Relaxed structures: amorphous Al59Si16Ba14Y11 oxide

A learned potential made each cell by melting and quenching, and DFT then relaxed it at 0 K.

A cell of the glass, with its volume free (Al24Ba6O60Si6Y4), relaxed in r2SCAN+rVV10:
100
Lattice="11.2221 0 0 0 11.2221 0 0 0 11.2221" pbc="T T T"
O 4.108 3.636 0.198
O 0.875 4.87 0.195
Al 1.648 6.448 0.263
Si 7.151 1.045 0.446
Si 8.555 8.081 0.352
O 6.889 8.273 0.385
O 5.708 1.54 0.999
O 1.376 9.709 1.128
O 8.34 4.149 1.204
Al 4.72 2.867 1.594
Al 6.888 5.07 1.562
O 8.256 0.925 1.652
O 0.955 7.104 1.748
O 9.002 8.491 1.829
Ba 3.941 10.424 1.822
O 6.544 10.105 2.208
Al 6.605 8.315 2.326
Si 1.118 8.648 2.308
O 3.445 1.94 2.392
O 5.718 4.045 2.433
Ba 10.38 5.194 2.496
O 7.13 6.492 2.604
O 4.921 8.051 2.6
O 1.474 3.805 2.803
Al 7.645 11.172 2.969
Si 2.118 2.362 3.209
O 2.412 8.587 3.279
O 1.09 1.15 3.395
O 11.164 9.062 3.355
Al 9.439 8.711 3.512
O 3.494 5.702 3.6
Al 3.709 7.471 3.64
O 7.521 8.521 4.038
O 9.04 10.522 3.951
Al 2.213 4.699 4.184
O 9.509 7.106 4.34
Al 7.771 6.654 4.357
O 6.757 0.247 4.536
Y 5.481 4.815 4.511
O 7.787 4.797 4.487
O 10.24 3.114 4.614
O 2.709 2.976 4.681
Y 10.729 0.789 4.756
Al 7.347 9.86 5.171
O 0.932 5.171 5.25
O 5.38 2.678 5.427
Al 8.721 3.672 5.37
O 3.707 7.726 5.355
O 6.31 6.65 5.45
Ba 1.092 7.924 5.691
Al 6.536 1.448 5.825
O 8.114 2.177 5.987
Al 11.161 3.924 5.951
Al 3.785 2.968 6.085
O 3.924 4.72 6.23
O 5.857 9.389 6.153
Al 5.171 7.76 6.255
O 0.364 10.788 6.269
O 9.603 4.484 6.719
O 8.201 10.09 6.727
O 0.382 2.511 6.866
O 6.262 0.735 7.44
O 3.217 2.09 7.416
Al 6.555 10.242 7.523
Al 3.796 5.663 7.72
O 10.48 7.02 7.784
O 4.621 7.259 7.858
Si 0.674 10.495 7.856
O 2.173 6.296 7.969
O 1.68 9.234 7.988
Al 1.603 2.1 8.056
Ba 9.067 1.437 8.242
Al 9.435 5.473 8.198
Y 8.984 8.633 8.35
O 8.023 6.592 8.507
O 10.435 10.307 8.566
O 1.246 0.535 8.718
Al 0.648 6.53 8.735
O 6.782 9.205 8.86
O 4.523 4.703 8.98
O 11.032 4.959 9.061
Y 3.131 8.197 9.34
Ba 4.787 2.071 9.457
O 1.619 3.102 9.487
O 8.482 4.384 9.47
Al 7.597 5.843 10.037
Si 0.441 3.909 10.205
O 1.068 7.438 10.151
O 9.204 9.05 10.488
O 4.42 9.531 10.488
Al 6.156 9.468 10.476
O 7.769 2.08 10.555
O 10.463 2.884 10.682
Al 4.467 5.15 10.672
O 6.88 11.022 10.712
Al 8.799 3.431 10.931
O 3.356 6.475 11
O 6.219 5.469 11.114
O 8.769 6.531 11.194
Ba 10.828 10.929 11.192

A cell of the glass, with its volume free (Al23Ba5O61Si7Y5), relaxed in r2SCAN+rVV10:
101
Lattice="10.923 0 0 0 10.923 0 0 0 10.923" pbc="T T T"
Al 0.267 9.117 0.176
O 5.217 5.905 0.449
O 0.869 7.439 0.372
Y 5.645 1.859 0.594
O 9.468 8.989 0.602
Al 6.852 6.513 0.74
O 3.924 0.56 0.779
O 8.074 1.633 1.083
O 1.363 10.086 1.105
Al 2.249 0.734 1.232
Al 8.272 3.679 1.201
O 2.595 5.599 1.194
O 10.043 3.531 1.258
O 8.12 5.552 1.438
O 6.71 8.087 1.548
Si 1.876 6.977 1.554
Al 4.258 5.231 1.728
O 4.337 3.473 1.794
Al 8.307 8.756 1.894
O 1.804 2.338 1.955
O 2.865 8.175 2.045
Si 7.891 0.969 2.542
O 8.062 10.274 2.705
Al 1.846 9.5 2.795
O 6.332 1.316 2.92
O 7.513 3.558 2.859
O 0.891 6.679 2.878
Al 3.16 2.863 2.984
O 2.481 0.189 3.12
O 8.908 7.6 3.116
Y 10.875 2.822 3.173
O 0.078 9.445 3.24
O 4.612 5.971 3.271
O 9.137 1.432 3.506
Al 10.56 7.799 3.483
Y 8.274 5.427 3.701
O 2.205 4.12 3.831
Al 6.27 2.854 3.963
Ba 5.153 8.442 3.951
O 10.404 4.8 4.139
Al 1.122 5.438 4.24
O 4.407 2.653 4.307
O 2.279 9.108 4.594
Y 9.528 10.521 4.701
O 0.848 1.569 4.825
Al 1.911 0.088 4.86
O 6.34 4.472 4.937
Y 4.055 4.922 5.129
O 10.801 7.571 5.2
O 2.212 6.272 5.351
O 6.542 1.918 5.523
O 7.717 9.609 5.494
O 8.048 6.443 5.716
O 3.347 0.552 5.79
Al 1.645 7.898 5.76
Al 4.76 1.738 5.949
O 9.343 1.199 6.239
O 0.583 10.506 6.17
O 5.305 6.424 6.316
Al 9.535 7.115 6.335
Al 6.875 5.294 6.426
Al 0.131 1.557 6.488
Al 7.947 2.16 6.535
O 8.46 3.911 6.497
O 4.214 8.81 6.652
O 4.352 3.228 6.894
O 0.117 3.294 6.946
Si 7.762 9.318 7.085
Al 3.799 10.427 7.132
O 5.194 0.511 7.34
O 10.224 5.836 7.291
Si 9.853 4.263 7.369
Si 5.126 7.671 7.368
O 1.507 8.289 7.404
O 9.181 8.497 7.358
O 6.592 8.306 7.566
Al 0.847 9.804 7.864
O 7.679 10.606 8.029
O 0.506 0.982 8.177
O 6.582 4.908 8.164
O 7.52 2.163 8.26
Si 4.136 3.192 8.525
O 2.631 10.649 8.481
Al 6.335 0.823 8.656
O 2.631 2.503 8.671
O 4.606 7.22 8.812
Si 1.882 1.117 9.036
O 9.361 4.101 8.952
Al 7.592 3.747 9.065
O 5.164 2.211 9.288
O 4.1 4.612 9.255
O 0.095 9.546 9.431
Al 5.469 5.796 9.502
Ba 9.476 6.972 9.627
Ba 9.231 0.549 9.956
O 7.056 6.687 9.953
O 6.392 0.151 10.275
O 1.442 1.249 10.561
O 7.154 3.624 10.726
Ba 1.15 3.925 10.653
Ba 4.762 9.184 10.781

A cell of the glass, with its volume free (Al24Ba6O60Si6Y4), relaxed in r2SCAN+rVV10:
100
Lattice="11.1171 0 0 0 11.1171 0 0 0 11.1171" pbc="T T T"
Al 8.226 7.562 0.059
Ba 4.306 3.179 0.204
O 8.527 3.819 0.17
Si 5.219 8.053 0.226
Al 9.783 9.787 0.168
O 0.005 8.603 0.286
O 4.078 6.961 0.473
Al 2.471 6.241 0.678
O 6.669 7.605 0.851
O 4.899 9.475 0.999
O 10.457 5.61 1.156
Si 3.873 10.711 1.245
O 6.747 2.16 1.368
O 9.171 10.952 1.354
O 2.57 4.68 1.507
O 9.126 8.094 1.453
Al 7.56 3.741 1.588
Ba 0.212 3.184 1.715
Al 10.767 7.266 1.653
O 6.279 4.947 1.787
O 1.529 7.254 1.819
O 4.447 0.88 2.043
O 2.726 10.063 2.305
Al 6.052 1.192 2.672
O 0.347 0.696 2.936
Al 2.221 8.371 2.94
Y 7.563 8.688 2.902
Al 9.777 0.114 2.973
O 8.67 3.705 2.971
Si 6.186 5.954 3.073
O 5.527 7.475 3.209
O 6.476 10.722 3.331
O 7.695 6.395 3.504
O 10.522 7.13 3.476
Al 1.643 10.908 3.627
Y 2.686 5.037 3.772
O 9.449 9.704 3.815
O 1.042 9.25 3.905
O 6.329 2.401 4.003
O 3.052 7.267 3.983
O 8.916 1.136 4.094
O 5.227 5.134 4.126
Al 8.107 2.619 4.249
O 3.485 3.101 4.216
O 0.521 4.346 4.398
Y 9.443 5.401 4.355
Al 10.625 8.568 4.43
Al 5.096 3.467 4.722
Al 4.562 7.693 4.712
Al 5.941 10.25 4.936
O 4.375 9.455 5.048
O 2.385 0.173 5.154
O 7.064 8.87 5.177
O 8.469 3.549 5.644
Si 0.76 4.846 5.987
O 2.306 5.294 6.026
O 10.313 8.566 6.141
O 6.036 0.326 6.167
O 10.698 5.92 6.196
O 5.203 7.152 6.239
Al 3.118 10.052 6.169
Ba 8.8 10.834 6.337
O 7.889 6.043 6.395
Al 6.893 7.52 6.356
O 5.058 3.501 6.457
Ba 2.656 2.267 6.612
O 2.128 8.751 6.673
O 0.616 3.672 7.127
Al 8.04 4.381 7.096
Al 0.521 8.985 7.236
O 0.045 10.652 7.539
Al 5.435 0.388 7.794
O 7.627 8.264 7.789
O 3.773 10.782 7.752
Y 9.498 6.863 7.893
Si 5.37 3.442 8.055
O 6.966 3.612 8.218
O 9.384 4.618 8.183
Ba 3.426 6.717 8.174
O 10.186 1.779 8.418
O 5.006 1.909 8.549
Al 10.668 3.486 8.506
O 0.084 7.984 8.597
Si 0.035 0.518 8.834
O 6.714 10.826 8.753
O 4.46 4.396 8.966
O 1.588 0.95 9.06
Al 6.992 9.166 9.144
Al 2.803 10.799 9.371
O 2.283 9.196 9.594
O 5.553 8.347 9.768
O 8.948 6.424 10.101
Al 1.039 8.104 10.068
O 10.413 10.971 10.102
O 11.006 3.882 10.163
Ba 8.119 1.456 10.277
O 1.709 6.507 10.274
O 8.324 9.143 10.328
Al 9.744 4.978 10.777
O 3.445 0.224 10.93

A cell of the glass, with its volume free (Al23Ba5O59Si6Y5), relaxed in r2SCAN+rVV10:
98
Lattice="10.7568 0 0 0 10.7568 0 0 0 10.7568" pbc="T T T"
O 10.52 1.693 0.012
O 7.892 8.584 0.068
Al 2.257 10.205 0.055
O 7.328 3.773 0.152
O 2.47 1.224 0.374
O 2.918 4.651 0.363
O 4.806 3.044 0.515
O 5.63 0.743 0.706
O 0.347 4.271 0.932
Al 4.083 1.527 1.046
Y 0.571 7.413 1.039
O 5.587 8.45 1.283
O 6.907 6.059 1.393
O 8.739 0.239 1.627
O 2.851 6.869 1.584
Al 7.442 7.746 1.552
O 2.805 9.568 1.681
Si 3.133 5.297 1.942
O 9.371 7.078 1.924
Al 3.975 8.248 1.934
Y 1.351 2.475 2.115
O 4.629 5.016 2.445
Ba 8.604 4.399 2.524
O 0.801 0.399 2.615
O 3.596 2.053 2.648
Al 9.849 0.511 2.923
O 2.127 4.528 2.92
O 0.545 8.427 2.962
Al 4.727 3.345 3.09
Al 1.7 9.755 3.106
O 10.006 2.331 3.214
O 6.384 2.634 3.244
O 7.64 8.264 3.233
Al 9.499 8.195 3.377
Ba 6.496 10.587 3.482
O 4.123 8.268 3.636
O 9.496 9.984 4.123
Ba 5.826 6.583 4.526
O 2.408 10.075 4.676
Si 10.271 2.798 4.817
O 4.688 3.726 4.834
O 10.153 4.453 4.839
Al 6.291 2.982 4.981
O 1.063 2.351 5.057
O 9.626 7.558 5.121
O 7.344 4.372 5.222
Al 3.688 8.927 5.211
O 9.184 1.914 5.569
O 5.425 9.091 5.683
Al 9.456 9.292 5.79
Al 9.95 5.924 5.854
Ba 2.508 4.4 5.972
O 3.147 7.327 6.021
O 6.225 1.667 6.105
Y 1.469 0.621 6.384
O 7.973 9.978 6.446
Si 7.431 4.723 6.834
O 10.716 9.818 6.886
O 0.53 5.827 6.959
O 8.658 5.753 7.004
O 3.191 9.571 7.049
O 6.06 5.567 7.119
Al 6.394 9.478 7.066
O 3.429 1.426 7.361
Y 8.638 1.149 7.541
Al 5.19 1.681 7.493
Si 3.027 7.996 7.498
O 7.691 3.379 7.676
O 10.716 1.897 7.862
O 5.485 10.722 8.081
Al 4.893 5.924 8.343
O 1.607 8.069 8.265
O 3.628 4.718 8.351
Al 0.484 6.762 8.374
O 4.223 7.508 8.439
O 6.89 8.453 8.404
Al 3.536 10.683 8.376
O 9.91 7.825 8.777
Al 0.188 9.462 8.78
O 1.647 0.113 8.852
O 5.323 2.601 8.985
O 9.539 10.449 9.217
Ba 9.475 3.965 9.262
Al 8.226 7.761 9.298
Al 0.863 1.672 9.383
O 1.544 3.32 9.45
O 7.929 6.057 9.735
Al 4.252 3.897 9.797
O 7.706 1.302 9.852
O 0.87 5.923 9.86
O 3.767 9.9 9.928
O 5.411 5.369 9.973
Y 5.995 9.691 10.214
Al 6.339 2.247 10.504
Si 1.4 4.518 10.496
O 0.829 9.173 10.568
Al 9.131 0.581 10.692
Si 6.856 5.33 10.716

A cell of the glass, with its volume free (Al24Ba6O62Si7Y4), relaxed in r2SCAN+rVV10:
103
Lattice="11.3187 0 0 0 11.3187 0 0 0 11.3187" pbc="T T T"
O 3.25 1.828 0.165
O 6.772 10.919 0.232
Al 9.912 8.636 0.343
O 0.32 8.992 0.304
O 9.528 2.033 0.483
Ba 1.144 6.037 0.612
Si 8.139 10.427 0.931
O 4.301 4.173 1.132
O 0.171 3.692 1.219
Y 8.263 6.5 1.155
O 4.066 8.249 1.209
O 8.251 8.837 1.198
O 8.874 4.427 1.43
Si 9.982 3.233 1.518
Al 0.917 10.213 1.541
Y 4.87 6.177 1.559
O 10.275 7.29 1.554
O 11.134 0.338 1.75
Ba 6.485 1.981 1.689
O 2.463 10.749 2.063
O 8.387 0.037 2.241
Ba 2.148 2.06 2.348
Y 4.235 9.813 2.705
O 6.825 6.268 2.762
Al 9.831 0.779 2.854
O 9.739 2.536 3.003
O 5.715 0.094 3.147
O 0.373 9.173 3.066
Al 10.785 7.612 3.206
O 0.631 6.284 3.364
O 4.462 6.609 3.828
O 5.96 8.897 3.974
O 2.161 4.274 4.057
Al 6.118 7.176 4.111
O 9.496 7.226 4.288
O 3.003 8.888 4.281
Ba 8.525 4.748 4.38
Al 6.549 10.502 4.403
O 10.285 0.427 4.548
Al 1.433 9.567 4.48
O 1.587 0.021 4.606
Si 1.23 5.487 4.623
O 3.944 2.137 4.824
O 8.173 10.154 4.974
Al 3.473 7.406 5.075
Si 0.408 0.795 5.291
O 0.813 2.396 5.279
Al 2.717 3.206 5.308
O 6.825 2.634 5.496
O 0.049 4.804 5.603
O 2.096 6.438 5.569
O 6.855 6.78 5.671
Al 5.312 1.749 5.837
O 5.806 0.007 5.889
O 0.724 9.006 5.935
Al 9.347 11.002 5.974
Y 8.736 8.023 6.141
O 9.558 3.07 6.202
Si 11.154 3.357 6.337
O 4.276 7.575 6.601
Al 8.03 2.331 6.727
O 11.188 0.53 6.776
O 8.213 0.592 6.941
O 2.735 3.756 6.903
Al 5.928 7.518 7.05
O 9.733 9.709 7.069
Al 6.816 10.758 7.246
O 6.849 9.018 7.251
Al 0.096 9.501 7.445
O 4.886 2.13 7.614
O 0.307 2.941 7.8
O 9.48 6.729 7.775
Al 3.305 2.797 8.234
O 7.568 2.784 8.333
Ba 2.547 6.202 8.255
Al 0.621 1.07 8.402
O 6.092 6.56 8.504
O 0.948 10.561 8.557
O 6.275 0.109 8.826
O 11.306 8.347 8.848
O 2.379 1.382 8.866
Al 6.147 1.967 8.905
Si 10.301 7.048 9.118
O 3.462 3.935 9.541
Ba 9.704 3.628 9.554
O 11.255 5.834 9.643
O 10.775 1.316 9.657
Si 5.728 6.988 9.984
O 2.364 8.435 9.992
Al 1.006 9.493 9.995
O 5.634 8.678 10.103
Al 5.751 10.462 10.202
O 9.362 7.521 10.397
Al 2.752 0.528 10.464
O 5.695 2.44 10.503
O 4.191 6.709 10.468
O 4.016 10.553 10.56
Al 3.854 8.593 10.809
Al 4.172 3.243 10.969
O 1.193 11.137 11.027
Al 10.641 0.654 11.248
O 6.562 6.335 11.204
O 9.497 10.509 11.269

A cell of the glass, with its volume free (Al24Ba6O60Si6Y4), relaxed in r2SCAN+rVV10:
100
Lattice="11.0651 0 0 0 11.0651 0 0 0 11.0651" pbc="T T T"
O 4.113 0.47 0.007
O 7.507 4.185 0.147
O 0.482 2.548 0.318
O 4.938 2.919 0.316
Si 0.674 4.238 0.449
O 8.537 8.152 0.386
O 4.79 5.317 0.5
O 2.315 9.475 0.817
O 9 1.474 1.017
O 2.18 4.421 0.957
Si 4.742 6.877 1.03
Si 0.638 9.335 1.033
Al 3.838 3.965 1.261
Al 10.744 1.359 1.413
O 10.56 4.891 1.352
O 7.228 10.777 1.492
O 0.045 10.731 1.575
Y 5.254 1.234 1.846
Y 8.512 3.667 1.904
O 3.387 6.869 1.933
O 5.992 7.281 1.903
O 0.826 8.171 2.21
Y 7.614 8.59 2.216
Al 2.594 8.348 2.252
Al 8.253 0.776 2.554
O 7.144 2.101 2.804
O 4.186 3.127 2.788
O 10.358 2.25 2.856
O 8.438 5.496 3.101
Y 10.626 6.412 3.337
O 9.428 8.256 3.365
O 3.481 9.058 3.524
O 5.08 0.077 3.774
O 8.744 10.858 3.853
O 5.892 4.951 3.997
Si 7.277 5.721 4.218
O 2.504 0.276 4.33
Al 4.561 3.832 4.378
Si 3.804 10.39 4.415
Al 10.622 2.808 4.501
O 0.268 4.438 4.454
O 7.083 7.327 4.492
Al 9.48 9.475 4.618
O 1.43 6.856 4.768
O 3.165 4.691 4.976
Ba 4.337 7.099 5.078
O 9.052 2.958 5.205
O 0.107 9.664 5.221
Al 1.118 0.089 5.339
Al 1.551 5.168 5.406
Ba 6.976 1.15 5.478
O 0.368 1.62 5.466
O 8.028 5.455 5.68
O 10.104 7.158 5.72
O 5.044 2.909 5.816
Al 8.326 7.292 5.924
Al 0.585 7.981 5.862
O 8.424 9.117 6.018
O 3.99 9.783 5.957
Al 8.649 4.005 6.529
O 5.529 5.344 6.928
Ba 2.773 2.338 6.958
O 1.726 10.998 6.996
O 1.761 8.244 7.141
O 1.406 4.91 7.181
O 7.397 3.088 7.28
Al 5.781 3.631 7.302
Al 2.796 9.685 7.312
O 7.178 7.41 7.381
O 7.658 10.991 7.633
O 9.686 4.639 7.777
Al 7.778 9.178 7.773
Ba 10.268 0.283 7.924
Si 5.96 6.458 7.991
O 4.648 7.438 8.108
O 4.819 0.953 8.289
Al 0.202 4.181 8.252
O 0.383 2.472 8.522
O 9.202 8.585 8.643
Al 6.322 0.217 8.723
O 5.265 3.487 8.988
O 6.32 9.486 9.013
O 3.33 9.56 9.055
Ba 2.161 6.807 9.269
O 6.383 5.864 9.423
Al 4.85 8.664 9.36
O 2.889 2.521 9.599
Al 4.562 1.939 9.842
Al 1.332 1.921 9.882
O 0.491 4.815 9.963
Ba 8.91 5.974 9.982
O 1.294 0.215 10.074
O 6.625 1.124 10.197
O 9.178 10.747 10.207
Al 9.457 9.052 10.292
Al 5.933 4.342 10.433
Al 2.807 10.553 10.497
O 0.072 8.672 10.743
O 4.467 7.854 10.828
Al 7.941 0.461 11.061
